Relaxed structures: amorphous Si43Al37Ca20 oxynitride with 37% N

A learned potential made each cell by melting and quenching, and DFT then relaxed it at 0 K.

A cell of the glass, with its volume free (Al15Ca8N21O35Si18), relaxed in r2SCAN+rVV10:
97
Lattice="10.5714 0 0 0 10.5714 0 0 0 10.5714" pbc="T T T"
Si 7 6.327 0.001
O 1.113 10.302 0.106
O 7.729 0.7 0.647
Ca 9.08 4.146 0.711
O 8.537 6.411 0.672
Si 0.377 8.968 0.694
N 5.665 6.724 0.895
N 9.217 9.083 0.861
Al 6.532 1.925 1.036
N 3.681 9.049 0.99
Si 4.327 5.538 1.127
Al 5.512 8.615 1.115
N 2.85 6.345 1.182
O 1.949 2.992 1.423
Ca 2.722 0.613 1.462
Si 8.091 10.059 1.702
O 5.122 1.299 1.779
Si 2.685 7.879 1.815
O 7.47 3.104 1.895
N 1.05 8.264 2.05
N 6.75 9.226 2.317
O 9.874 4.926 2.586
O 4.392 4.894 2.676
Ca 9.467 7.194 2.723
O 0.766 1.377 2.936
O 8.733 0.233 2.995
Si 1.768 2.691 2.984
O 3.462 7.887 3.375
Al 4.775 1.403 3.463
O 3.15 2.049 3.572
Al 7.452 3.17 3.648
Al 9.908 1.118 3.805
O 7.093 4.928 3.916
Si 10.105 4.321 4.042
Al 5.36 4.376 3.972
Ca 2.705 5.802 4.122
Al 6.411 9.529 4.093
N 1.181 3.82 4.172
N 5.816 2.637 4.347
N 4.694 10.258 4.294
N 9.121 2.845 4.397
Si 3.505 9.095 4.525
O 7.384 7.71 4.645
O 1.898 9.5 4.573
O 9.911 8.784 4.674
O 9.564 5.485 5.059
Al 6.873 6.094 5.212
O 5.089 5.626 5.266
Si 0.825 8.611 5.434
Si 8.466 8.662 5.546
N 7.509 10.059 5.541
O 10.238 0.921 5.578
O 1.009 7.015 5.736
Al 1.677 3.281 5.921
O 3.66 8.257 5.925
Si 9.427 2.338 6.054
O 3.11 4.253 6.062
O 2.279 1.662 6.28
Ca 4.463 2.048 6.276
Al 10.048 6.342 6.503
Al 1.013 0.596 6.737
O 8.981 7.733 6.745
N 0.016 3.277 6.81
O 8.175 1.825 6.934
Al 4.42 5.085 6.866
O 7.046 5.714 6.891
O 0.923 9.366 6.865
Si 7.361 0.355 7.018
O 5.833 0.819 7.476
Si 4.048 8.048 7.495
O 5.653 8.397 7.518
O 3.894 6.446 7.797
O 5.099 3.782 7.879
N 9.53 5.492 8.094
Si 7.864 5.809 8.26
N 7.901 10.003 8.31
O 0.688 0.605 8.415
Si 10.443 4.029 8.364
N 3.055 8.798 8.675
Si 6.727 8.852 8.692
O 1.382 4.459 8.776
Al 1.241 9.498 8.83
Al 5.463 0.81 9.232
N 7.54 7.37 9.19
Si 5.636 3.918 9.443
O 9.781 3.067 9.487
Ca 2.183 6.426 9.505
Ca 9.405 0.814 9.608
N 7.058 4.914 9.553
N 3.72 0.768 9.745
N 0.34 8.07 9.703
O 6.188 2.353 9.862
Ca 2.576 2.894 9.901
N 5.682 9.498 9.915
Si 3.877 9.656 9.934
Al 9.161 7.767 10.083
N 4.415 4.379 10.462

A cell of the glass, with its volume free (Al15Ca9N21O36Si18), relaxed in r2SCAN+rVV10:
99
Lattice="10.7663 0 0 0 10.7663 0 0 0 10.7663" pbc="T T T"
Si 8.821 1.132 0.053
Al 8.89 6.12 0.253
O 7.253 6.623 0.268
O 4.895 4.442 0.368
N 10.451 7.086 0.398
N 7.596 10.754 0.531
Si 3.427 7.964 0.707
Al 4.806 10.006 0.7
Ca 5.875 2.419 1.019
O 1.38 4.449 1.149
O 9.825 1.531 1.272
N 9.29 4.52 1.286
N 3.094 9.542 1.289
Ca 1.494 2.042 1.718
O 0.536 9.355 1.866
O 3.698 7.005 2.023
Ca 3.503 4.73 2.081
Al 10.275 7.901 2.147
O 8.541 8.271 2.125
O 5.844 9.489 2.097
Ca 6.318 7.187 2.248
Al 7.625 9.783 2.175
O 3.854 2.519 2.317
Al 9.172 2.855 2.346
Al 0.011 4.982 2.378
Si 1.983 9.821 2.533
O 7.477 2.505 2.554
O 1.828 0.575 3.284
N 10.678 3.398 3.319
N 0.048 6.562 3.368
O 4.941 4.434 3.825
Al 3.44 7.397 3.784
Al 7.354 1.425 3.931
Al 4.499 2.658 3.943
N 2.358 8.894 3.908
N 7.762 10.341 3.916
N 5.162 7.222 4.331
O 5.696 1.488 4.432
O 2.463 6.077 4.438
O 10.551 9.94 4.451
N 9.079 1.618 4.582
Ca 5.496 9.734 4.677
Si 10.129 2.898 4.849
Si 5.465 5.653 4.826
Al 1.845 1.458 4.913
O 7.103 5.426 4.87
Si 0.882 6.456 4.877
Si 9.131 10.697 4.916
Si 1.187 9.37 5.045
O 3.169 2.543 5.069
O 9.208 4.032 5.605
O 0.623 2.422 5.771
O 1.865 10.698 5.915
O 0.703 5.352 6.047
N 0.846 7.967 5.954
Si 8.06 5.054 6.1
Ca 2.742 4.486 6.246
O 4.883 5.136 6.262
O 4.282 9.817 6.529
N 9.011 10.369 6.583
O 8.813 6.243 6.821
Si 3.02 10.455 7.218
O 7.216 4.284 7.338
O 2.926 7.059 7.534
Si 1.601 7.926 7.483
Ca 9.163 8.224 7.452
O 8.872 2.308 7.677
Ca 10.288 4.407 7.656
Si 8.706 0.696 7.784
Al 5.569 4.9 7.838
O 1.972 9.438 8.051
N 3.362 1.003 8.191
N 6.965 0.64 8.459
Al 7.359 2.805 8.554
O 5.689 6.553 8.559
O 0.41 7.551 8.61
Al 5.196 1.172 8.691
O 3.831 5.04 8.722
N 5.483 3.102 8.793
Al 3.878 6.879 9.016
O 7.499 8.717 9.182
N 9.301 0.117 9.393
O 1.1 5.222 9.364
O 9.053 5.065 9.533
Si 7.632 10.262 9.64
Si 4.276 3.867 9.775
Al 6.382 7.509 9.84
Si 3.01 1.254 9.875
Si 0.878 6.738 10.036
N 2.789 3.021 10.065
O 0.007 3.115 10.051
N 8.098 2.617 10.299
Si 1.39 3.942 10.337
N 2.457 7.213 10.323
Ca 0.646 9.668 10.277
N 4.604 0.795 10.465
Si 9.293 3.775 10.512
N 4.837 8.25 10.497
O 1.68 0.736 10.588

A cell of the glass, with its volume free (Al16Ca8N22O37Si19), relaxed in r2SCAN+rVV10:
102
Lattice="10.7385 0 0 0 10.7385 0 0 0 10.7385" pbc="T T T"
O 2.919 3.145 0.148
Al 8.332 8.669 0.23
Ca 7.335 1.794 0.355
O 9.531 2.751 0.491
N 6.745 5.708 0.549
Si 4.217 2.303 0.701
O 7.389 10.085 0.797
N 5.54 3.23 1.026
N 1.376 8.547 1.21
Si 10.6 9.204 1.184
Ca 3.548 9.728 1.262
Si 6.22 4.639 1.784
N 9.269 7.884 1.821
O 3.491 1.414 1.904
Ca 0.462 2.156 1.854
Ca 2.74 5.4 1.855
O 9.838 4.939 1.979
O 10.376 10.607 1.983
O 3.648 7.509 2.364
Si 7.012 10.106 2.408
O 6.499 0.949 2.535
N 6.272 8.541 2.641
N 7.509 3.706 2.72
Al 10.19 6.492 2.758
Al 1.953 8.061 2.876
N 5.379 5.606 3.074
O 1.148 6.464 3.059
Si 5.086 7.351 3.168
Si 9.091 4.2 3.29
Al 8.034 8.123 3.288
Si 6.639 2.382 3.404
O 2.737 9.612 3.394
Al 3.468 2.275 3.471
N 8.284 9.981 3.58
O 5.136 2.907 3.652
N 2.79 3.926 3.657
Al 10.202 10.367 3.729
N 1.02 0.922 3.897
N 10.076 3 3.938
N 9.243 5.725 4.248
O 0.29 8.774 4.201
Al 4.423 4.498 4.348
Si 2.329 0.029 4.435
O 3.584 1.013 4.719
N 4.836 7.84 4.826
Ca 1.046 4.691 4.901
O 7.57 7.502 4.924
Si 0.015 1.826 4.967
N 7.169 2.012 4.979
Al 7.902 0.306 5.142
O 2.211 7.378 5.175
N 9.742 0.441 5.46
Si 8.262 6.092 5.609
Al 6.277 8.54 5.632
Si 1.186 8.563 5.589
O 6.459 10.24 5.716
O 1.984 9.972 5.846
O 3.914 5.589 5.857
Si 3.7 7.214 5.85
O 5.036 3.528 6.047
Si 6.722 3.222 6.061
O 0.896 2.432 6.197
N 7.418 4.757 6.213
Ca 4.946 1.007 6.514
O 0.513 5.52 6.912
Al 10.154 10.044 6.883
N 0.315 8.336 6.972
N 8.756 6.819 7.122
Al 4.359 4.668 7.343
O 3.691 7.763 7.366
O 6.418 8.084 7.387
Si 10.421 6.814 7.452
O 6.755 2.733 7.625
N 8.648 9.64 7.822
Al 1.169 1.84 7.862
Si 7.991 8.125 8.014
O 0.221 0.308 8.123
O 2.903 1.32 8.128
Al 7.294 4.394 8.088
N 2.88 4.439 8.299
O 4.816 10.242 8.279
Al 4.947 8.481 8.356
Al 0.965 4.84 8.598
O 5.754 5.251 8.582
N 0.316 3.115 8.863
O 10.67 6.489 9.038
Si 3.678 0.323 9.148
Al 9.5 10.632 9.143
O 8.554 4.114 9.225
O 8.744 1.45 9.282
Si 9.594 2.834 9.606
O 7.887 7.653 9.592
Ca 1.312 8.325 9.603
O 5.148 7.624 9.838
O 2.809 9.959 9.897
Si 2.957 4.509 9.955
Si 5.563 6.073 10.154
O 4.578 1.138 10.3
O 1.576 5.236 10.398
N 9.931 9.4 10.387
O 4.123 5.431 10.641
Ca 9.064 5.713 10.72

A cell of the glass, with its volume free (Al16Ca8N20O36Si17), relaxed in r2SCAN+rVV10:
97
Lattice="10.465 0 0 0 10.465 0 0 0 10.465" pbc="T T T"
N 4.881 2.557 0.095
O 2.98 7.203 0.146
O 4.571 10.298 0.085
Al 6.363 4.118 0.204
O 7.706 2.795 0.269
N 10.229 4.673 0.348
O 9.294 0.741 0.421
O 5.6 7.636 0.497
Si 1.039 3.543 0.66
O 7.351 5.49 0.712
Si 4.347 6.602 0.734
O 9.027 7.257 0.788
Al 9.236 9.074 0.793
Al 5.925 9.5 0.946
N 2.594 4.116 1.088
Si 8.123 1.54 1.249
Al 8.984 5.599 1.383
O 6.663 0.789 1.485
O 0.882 2.561 1.931
Al 5.38 2.049 1.99
O 5.937 3.77 2.068
O 4.426 6.183 2.318
O 9.732 9.404 2.453
N 3.733 1.497 2.597
Si 3.553 10.316 2.604
O 8.676 1.958 2.673
N 5.035 9.405 2.662
N 2.163 9.498 2.776
Al 2.247 3.336 2.94
Ca 0.158 0.976 3.124
O 0.924 6.927 3.067
Al 5.039 4.784 3.247
Al 0.619 8.642 3.222
N 8.969 5.576 3.261
Ca 3.222 7.513 3.608
O 7.199 7.978 3.615
O 1.075 4.452 3.744
Ca 7.787 3.502 3.839
Si 0.103 5.717 3.798
O 5.932 2.05 3.895
Si 6.006 8.991 3.99
N 3.715 3.945 4.161
Al 7.632 6.438 4.285
O 1.96 1.994 4.394
Al 3.841 2.103 4.404
O 6.324 5.247 4.399
O 6.819 10.187 4.839
O 4.996 8.28 5.042
O 0.415 8.779 4.992
Si 6.144 1.173 5.255
O 0.111 5.947 5.464
O 9.981 1.294 5.639
N 4.565 1.115 5.833
Ca 2.174 4.792 5.794
Al 1.285 1.339 5.87
O 8.8 4.087 5.988
N 2.759 7.341 5.968
Ca 8.898 9.445 5.953
O 7.254 2.033 6.092
N 8.074 6.661 6.177
Si 1.555 8.603 6.252
N 2.157 10.259 6.272
Al 8.938 2.389 6.546
Si 9.371 5.56 6.507
Si 4.28 7.91 6.52
Ca 6.044 4.451 6.691
Si 3.679 0.157 6.996
O 1.704 2.678 6.987
O 5.438 6.754 7.033
Si 7.005 7.252 7.411
O 7.071 8.883 7.511
N 4.253 9.164 7.617
N 0.684 8.207 7.665
O 10.093 5.319 7.958
N 9.065 10.242 8.311
N 9.072 2.559 8.35
N 3.524 1.21 8.461
Si 2.309 2.466 8.493
Si 0.055 9.404 8.613
O 1.009 0.274 8.823
O 3.182 3.86 8.821
O 6.504 3.912 8.773
O 7.446 6.643 8.799
Si 7.467 9.897 8.828
N 6.455 0.841 8.864
Al 7.365 2.425 8.958
Al 9.991 3.964 9.093
Al 10.068 1.268 9.281
Ca 2.82 9.284 9.548
Si 4.886 1.139 9.552
N 0.965 2.715 9.585
Ca 0.761 6.701 9.793
O 0.173 8.84 10.169
Si 3.756 3.86 10.383
O 4.791 5.189 10.408
N 7.499 9.127 10.39
Al 7.339 7.177 10.458

A cell of the glass, with its volume free (Al16Ca9N22O36Si18), relaxed in r2SCAN+rVV10:
101
Lattice="10.8451 0 0 0 10.8451 0 0 0 10.8451" pbc="T T T"
N 2.224 8.033 0.179
N 8.831 0.248 0.401
O 4.441 2.139 0.509
O 0.368 4.568 0.538
Si 10.289 1.154 0.645
Al 9.064 9.283 0.563
O 0.786 0.131 0.741
O 7.016 1.91 0.72
O 8.759 6.426 0.902
Si 4.132 5.278 1.249
Al 3.735 8.244 1.215
O 6.225 9.906 1.226
Ca 2.878 1.018 1.709
Al 5.589 2.521 1.779
O 2.598 5.14 1.755
O 4.566 6.777 1.76
O 5.161 4.259 1.926
Si 0.997 5.105 2.002
Al 8.123 1.45 2.139
N 9.858 2.068 2.052
N 0.229 6.551 2.336
Si 9.426 6.97 2.321
N 9.253 8.717 2.325
O 3.275 9.472 2.451
O 5.075 1.088 2.813
Al 6.059 10.438 2.8
O 7.046 2.768 3.036
O 0.768 3.916 3.084
Ca 0.995 8.64 3.094
N 7.745 0.133 3.329
Si 10.259 3.074 3.347
Ca 6.273 6.855 3.293
O 8.563 6.529 3.648
O 1.852 0.995 3.702
Si 8.819 9.727 3.694
N 5.482 9.081 3.907
Si 3.804 9.303 4.073
N 9.092 4.08 4.198
Si 7.446 3.657 4.337
O 6.288 4.839 4.558
O 2.708 8.239 4.617
N 10.287 9.976 4.596
O 10.458 2.106 4.676
Al 0.493 0.59 4.774
Ca 5.889 1.189 5.048
O 8.035 8.936 4.998
O 3.783 10.566 5.109
Al 2.862 1.22 5.177
Al 9.16 5.765 5.227
Al 6.328 8.978 5.581
O 7.588 2.721 5.718
O 5.861 7.23 5.712
N 4.076 2.39 5.8
Al 9.546 3.038 5.913
O 9.758 7.259 6.031
Si 6.116 5.661 6.063
Al 9.491 9.159 6.112
O 1.511 0.643 6.234
O 10.468 4.614 6.331
N 7.755 5.474 6.511
O 2.272 4.194 6.847
Ca 2.308 8.212 6.848
N 6.137 10.4 6.785
Si 3.803 3.559 6.984
N 4.942 4.965 7.093
O 10.039 2.079 7.261
O 0.021 8.881 7.34
Si 0.915 4.872 7.383
O 8.73 10.09 7.481
Si 10.406 7.3 7.582
N 1.01 6.502 7.74
Ca 4.11 0.449 7.942
Ca 6.5 3.208 7.883
Ca 0.275 0.206 8.015
Si 7.31 10.753 7.962
Si 8.083 5.596 8.164
N 4.202 2.768 8.457
O 3.715 7.251 8.522
Al 9.301 2.552 8.741
O 8.539 4.098 8.654
N 9.231 6.765 8.73
N 7.811 1.484 8.753
Al 4.898 5.91 8.822
O 0.593 4.191 8.854
N 2.377 9.762 8.989
N 6.717 5.984 9.176
N 6.479 10.541 9.536
Si 3.267 8.414 9.629
N 10.457 2.137 10.113
Al 3.778 3.147 10.13
Al 7.991 6.832 10.211
Si 7.476 0.887 10.325
Si 0.714 3.404 10.258
Ca 0.353 6.621 10.32
O 4.142 5.015 10.411
O 10.447 8.829 10.425
N 4.7 8.564 10.516
Al 1.213 9.521 10.522
O 7.614 8.478 10.617
Si 6.152 9.303 10.611
O 2.138 2.825 10.653

A cell of the glass, with its volume free (Al16Ca9N22O38Si19), relaxed in r2SCAN+rVV10:
104
Lattice="10.9622 0 0 0 10.9622 0 0 0 10.9622" pbc="T T T"
O 9.144 3.805 0.019
O 4.521 4.452 0.036
O 10.7 10.523 0.726
Si 9.055 10.819 0.834
N 0.699 7.561 0.857
Al 1.078 9.33 0.878
O 4.399 10.754 0.944
N 6.966 4.823 1.031
Si 5.312 4.646 1.44
Al 7.419 6.634 1.36
O 8.326 9.432 1.356
Al 3.321 2.828 1.516
O 5.908 7.764 1.538
Si 0.754 4.299 1.586
O 10.946 2.926 1.88
N 8.698 1.077 1.956
Ca 6.259 1.264 2.101
O 2.294 4.113 2.135
Ca 0.502 0.931 2.405
O 2.764 1.37 2.35
Si 0.236 7.082 2.424
N 2.138 9.856 2.425
Si 3.559 10.888 2.389
N 4.96 3.261 2.475
Ca 8.987 3.866 2.508
N 10.938 5.417 2.625
N 4.798 5.729 2.699
N 8.292 6.853 2.879
Si 5.146 7.375 2.93
Al 8.741 8.669 2.947
O 10.479 8.411 3.044
O 1.634 7.208 3.464
O 3.928 8.306 3.459
O 4.751 10.954 3.468
Si 8.836 0.681 3.6
Si 2.358 8.656 3.594
Si 5.061 4.429 3.844
N 8.207 10.104 4.078
Ca 1.761 5.033 4.225
Al 7.371 6.37 4.326
O 6.05 7.551 4.269
N 10.38 0.624 4.412
N 8.222 2.149 4.378
N 6.689 4.613 4.432
Ca 6.005 9.802 4.964
O 3.927 4.512 5.051
O 2.024 9.238 5.141
Si 7.337 3.278 5.286
Al 9.713 2.022 5.612
Al 9.357 10.262 5.681
Ca 1.387 0.814 5.821
O 0.266 2.943 5.813
O 8.183 6.974 5.763
O 5.998 2.541 5.897
O 3.33 2.139 6.036
O 10.451 8.889 6.067
Si 1.029 8.611 6.301
N 8.565 3.721 6.424
O 1.23 7.004 6.495
O 7.936 9.596 6.644
O 5.12 0.232 6.698
Si 4.806 1.832 6.705
Al 3.509 3.932 6.72
O 9.86 0.67 6.869
O 5.979 8.027 6.93
Si 7.629 8.052 6.861
Ca 9.893 6.168 6.973
Al 0.626 3.245 7.487
N 1.921 4.478 7.459
O 3.989 6.245 7.459
Al 2.257 6.2 7.721
O 1.438 9.403 7.706
Si 8.334 3.444 8.04
N 4.436 2.878 8.118
Si 4.933 7.426 8.062
O 1.237 1.772 8.225
O 8.337 7.411 8.16
Al 4.826 10.421 8.229
O 7.787 1.943 8.326
N 4.019 8.793 8.488
O 10.088 3.516 8.577
O 3.476 0.383 8.801
Ca 10.577 0.118 8.95
Al 2.844 2.044 8.859
Si 2.397 8.903 9.024
N 7.584 4.566 9.09
O 1.886 7.25 9.165
O 10.327 5.958 9.295
Al 7.526 6.405 9.345
O 5.863 6.983 9.292
O 6.112 10.914 9.309
Si 7.288 1.08 9.644
Al 4.869 3.023 9.998
Si 10.307 4.453 10.004
N 8.555 0.172 10.223
Al 0.754 6.496 10.409
N 2.026 9.843 10.354
Al 3.297 0.224 10.592
N 6.571 2.378 10.617
N 3.311 2.119 10.683
Si 7.494 3.866 10.685
Ca 6.73 9.036 10.747
O 8.033 7.137 10.804
N 0.772 4.666 10.862
